Relaxed crystal structures

CaNi4Ga2 (P42/mnm), relaxed in r2SCAN:
{"group": "P4_2/mnm", "cell": {"a": 7.215, "c": 3.772}, "sites": [["Ca", "2a", 0, 0, 0], ["Ni", "8i", 0.1441, 0.5884, 0], ["Ga", "4f", 0.2766, 0.2766, 0]]}

CaNi4Ga2 (I4/mcm), relaxed in r2SCAN:
{"group": "I4/mcm", "cell": {"a": 7.358, "c": 7.366}, "sites": [["Ca", "4a", 0, 0, 0.25], ["Ni", "16l", 0.3588, 0.8588, 0.1638], ["Ga", "8h", 0.1564, 0.6564, 0]]}

CaCu4Ga2 (P42/mnm), relaxed in r2SCAN:
{"group": "P4_2/mnm", "cell": {"a": 7.379, "c": 3.918}, "sites": [["Ca", "2a", 0, 0, 0], ["Cu", "8i", 0.1482, 0.5899, 0], ["Ga", "4f", 0.2809, 0.2809, 0]]}

CaCu4Ga2 (I4/mmm), relaxed in r2SCAN:
{"group": "I4/mmm", "cell": {"a": 6.373, "c": 5.101}, "sites": [["Ca", "2a", 0, 0, 0], ["Cu", "8h", 0.3104, 0.3104, 0], ["Ga", "4d", 0, 0.5, 0.25]]}

Zr4Ga2S (Pbam), relaxed in r2SCAN:
{"group": "Pbam", "cell": {"a": 7.296, "b": 11.094, "c": 3.593}, "sites": [["S", "2a", 0, 0, 0], ["Zr", "4h", 0.2336, 0.0633, 0.5], ["Zr", "4g", 0.3733, 0.2937, 0], ["Ga", "4h", 0.0869, 0.3343, 0.5]]}
